Relaxed structures from a DFT study of the aqueous cleavage of the Si-O bond of Si(OH)3-OSiH3 (a cluster model of SiO2) by HF with H3O⁺; 3 further explicit waters, its parts already together

They can include metastable forms and fragments. Learned potentials proposed many of the starting structures.

The reactants' complex (1 F, 16 H, 8 O and 2 Si atoms, charge +1, singlet), relaxed in B3LYP-D4 in a continuum of water:
27
pbc="F F F"
O 0.731 0.723 0.015
Si 0.13 -0.276 -1.139
O -0.301 -1.638 -0.309
O -1.121 0.458 -1.86
O 1.211 -0.662 -2.269
Si 1.898 -0.456 -3.756
F -1.4 -0.062 3.208
O 2.361 -0.319 1.939
O 0.121 -1.685 2.303
O -3.039 1.582 -0.227
O -1.163 1.725 1.614
H 1.417 0.385 0.646
H -0.575 -2.439 -0.782
H -0.389 1.438 1.044
H 3.098 0.401 -3.617
H 2.283 -1.789 -4.27
H 0.925 0.183 -4.673
H -0.573 -0.98 2.73
H 3.149 -0.827 1.682
H -1.853 0.838 -1.318
H 2.658 0.29 2.635
H 1.02 -1.237 2.299
H -0.112 -1.771 1.33
H -3.805 1.022 -0.017
H -3.412 2.423 -0.543
H -1.957 1.725 0.993
H -1.303 0.949 2.341

The products' complex (1 F, 16 H, 8 O and 2 Si atoms, charge +1, singlet), relaxed in B3LYP-D4 in a continuum of water:
27
pbc="F F F"
O 0.441 2.006 1.095
Si 0.64 2.267 -0.48
O 1.767 1.389 -1.23
O -0.842 2.154 -1.185
O -2.398 0.088 -0.458
Si -4.044 -0.043 -0.684
F 1.128 3.789 -0.642
O -0.584 -1.545 0.306
O 3.128 -1.432 1.096
O 0.823 -0.432 2.161
O 1.554 -1.293 -1.124
H 0.605 1.12 1.515
H 1.687 0.401 -1.275
H -0.921 2.291 -2.143
H -4.381 0.092 -2.121
H -4.755 1.004 0.088
H -4.406 -1.389 -0.19
H 1.778 -1.85 -1.886
H 1.717 -0.791 1.928
H 2.229 -1.471 -0.422
H -1.331 -0.916 0
H 3.9 -0.843 1.087
H 3.46 -2.282 1.43
H -0.157 -1.145 1.139
H 0.703 -0.561 3.115
H 0.169 -1.513 -0.379
H -1.908 0.904 -0.741

An intermediate (1 F, 16 H, 8 O and 2 Si atoms, charge +1, singlet), relaxed in B3LYP-D4 in a continuum of water:
27
pbc="F F F"
O 2.098 0.285 1.912
Si 1.575 -0.367 0.481
O 0.326 -1.497 0.483
O 0.271 0.979 0.513
O 2.031 0.245 -0.98
Si 3.099 -0.166 -2.167
F 2.761 -1.588 0.474
O -2.115 -1.16 1.193
O -1.493 1.006 2.567
O -1.155 1.258 -1.712
O -3.287 -0.252 -0.856
H 2.836 -0.192 2.318
H -2.63 -0.827 0.35
H -0.337 1.047 1.295
H 2.83 -1.536 -2.668
H 4.495 -0.086 -1.675
H 2.913 0.804 -3.271
H -1.144 0.891 3.466
H -0.27 1.101 -0.321
H -1.153 -1.347 0.892
H -2.028 -0.372 1.808
H -2.114 1.752 2.618
H 0.618 -2.422 0.486
H -0.667 0.904 -2.474
H -1.35 2.181 -1.942
H -2.58 0.291 -1.283
H -3.529 -0.931 -1.505

An intermediate (1 F, 16 H, 8 O and 2 Si atoms, charge +1, singlet), relaxed in B3LYP-D4 in a continuum of water:
27
pbc="F F F"
O -0.2 -3.147 0.111
Si 0.42 -1.768 -0.595
O 1.517 -0.768 0.25
O -0.016 -1.306 -2.153
O -0.897 -0.823 0.09
Si -2.041 -1.277 1.198
F 1.773 -2.648 -1.216
O -1.107 1.624 -0.591
O 1.058 0.682 2.173
O -0.243 1.291 -2.941
O 0.388 2.98 1.136
H 0.324 -3.949 -0.027
H 2.456 -0.98 0.134
H 0.539 -1.722 -2.83
H -2.989 -2.272 0.643
H -1.433 -1.803 2.442
H -2.793 -0.039 1.524
H -1.008 0.64 -0.288
H -0.728 1.638 -1.555
H 1.266 0.035 1.323
H -0.537 2.191 0.006
H 1.858 0.746 2.725
H 0.843 1.61 1.828
H -0.104 0.326 -2.756
H 0.638 1.653 -3.124
H 1.123 3.504 0.774
H -0.106 3.582 1.718

An intermediate (1 F, 16 H, 8 O and 2 Si atoms, charge +1, singlet), relaxed in B3LYP-D4 in a continuum of water:
27
pbc="F F F"
O -0.355 0.126 1.818
Si 1.009 0.792 1.13
O 0.845 1.376 -0.435
O 2.501 0.641 1.821
O 1.429 -0.945 0.37
Si 2.821 -1.876 0.636
F 0.665 2.291 1.778
O -2.005 -0.266 -2.557
O -2.701 1.377 1.068
O -0.332 -1.976 -1.119
O -1.624 1.902 -1.166
H -0.478 -0.829 1.721
H -0.647 1.803 -0.921
H 2.786 1.371 2.391
H 2.588 -3.105 -0.156
H 2.942 -2.208 2.068
H 4.01 -1.164 0.131
H -0.918 -1.358 -1.616
H -2.921 -0.589 -2.56
H -1.754 -0.199 -3.494
H 1.166 0.797 -1.144
H -2.897 2.148 1.624
H -1.925 0.933 1.489
H 0.694 -1.355 -0.245
H -0.928 -2.543 -0.605
H -2.141 1.755 -0.274
H -1.829 1.1 -1.755
